Relaxed surfaces of Te2AsI3Bi2S (P3m1)

Miller indices refer to the conventional cell with roughly a = 4.2 Å, c = 19.5 Å. A slab's termination, or an adsorbate's site, needn't be the most stable one. Unless it was free, the lattice is the bulk crystal's, which may come from another functional.

A (0001) slab (1 As, 2 Bi, 3 I, 1 S and 2 Te atoms), relaxed in r2SCAN+rVV10 with the first 3 atoms held:
9
Lattice="4.1749 0 0 -2.0874 3.6155 0 0 0 31.8566" pbc="T T F"
Te 2.087 1.205 14.032
As 0 0 15.517
I 0 2.41 17.403
S 2.087 1.205 7.23
Bi 0 0 8.544
I 0 2.41 10.713
Te 2.087 1.205 20.629
Bi 0 0 22.427
I 0 2.41 24.591

A (0001) slab (1 As, 2 Bi, 3 I, 1 S and 2 Te atoms), relaxed in r2SCAN+rVV10 with the first 3 atoms held:
9
Lattice="4.1749 0 0 -2.0874 3.6155 0 0 0 31.6517" pbc="T T F"
S 2.087 1.205 14.249
Bi 0 0 15.557
I 0 2.41 17.735
Te 2.087 1.205 7.226
Bi 0 0 9.02
I 0 2.41 11.182
Te 2.087 1.205 21.057
As 0 0 22.551
I 0 2.41 24.417

A (10-16) slab (5 As, 10 Bi, 15 I, 5 S and 10 Te atoms), relaxed in r2SCAN+rVV10 with the first 20 atoms held:
45
Lattice="4.1749 0 0 0 29.8112 0 0 0 28.9202" pbc="T T F"
Bi 0 10.316 11.636
Bi 0 0.573 11.842
Te 0 27.4 12.19
S 0 7.665 12.337
Te 0 17.592 12.327
I 2.087 10.933 14.048
I 2.087 20.781 13.954
Bi 2.087 7.685 14.116
As 2.087 17.734 14.235
I 2.087 1.187 14.25
Bi 2.087 27.753 14.322
Te 2.087 24.769 14.67
S 2.087 5.034 14.817
Te 2.087 14.961 14.807
I 0 18.15 16.434
I 0 8.302 16.528
Bi 0 5.054 16.596
As 0 15.103 16.715
I 0 28.367 16.73
Bi 0 25.122 16.802
Te 0 2.65 6.864
S 0 11.642 7.272
Te 0 21.946 7.266
Bi 2.087 12.277 8.696
Bi 2.087 3.048 8.825
As 2.087 22.407 8.936
Te 2.087 0.188 9.713
S 2.087 9.926 9.941
Te 2.087 19.947 9.957
I 0 13.458 11.29
I 0 23.28 11.403
I 0 3.703 11.571
As 0 20.421 11.78
S 0 2.432 16.785
Te 0 22.088 17.046
Te 0 12.459 17.234
Bi 2.087 1.9 18.467
As 2.087 12.825 19.174
I 2.087 15.462 19.16
Bi 2.087 22.037 19.2
I 2.087 4.749 19.292
I 2.087 25.15 19.465
I 0 19.946 20.4
I 0 1.2 20.699
I 0 12.544 21.265
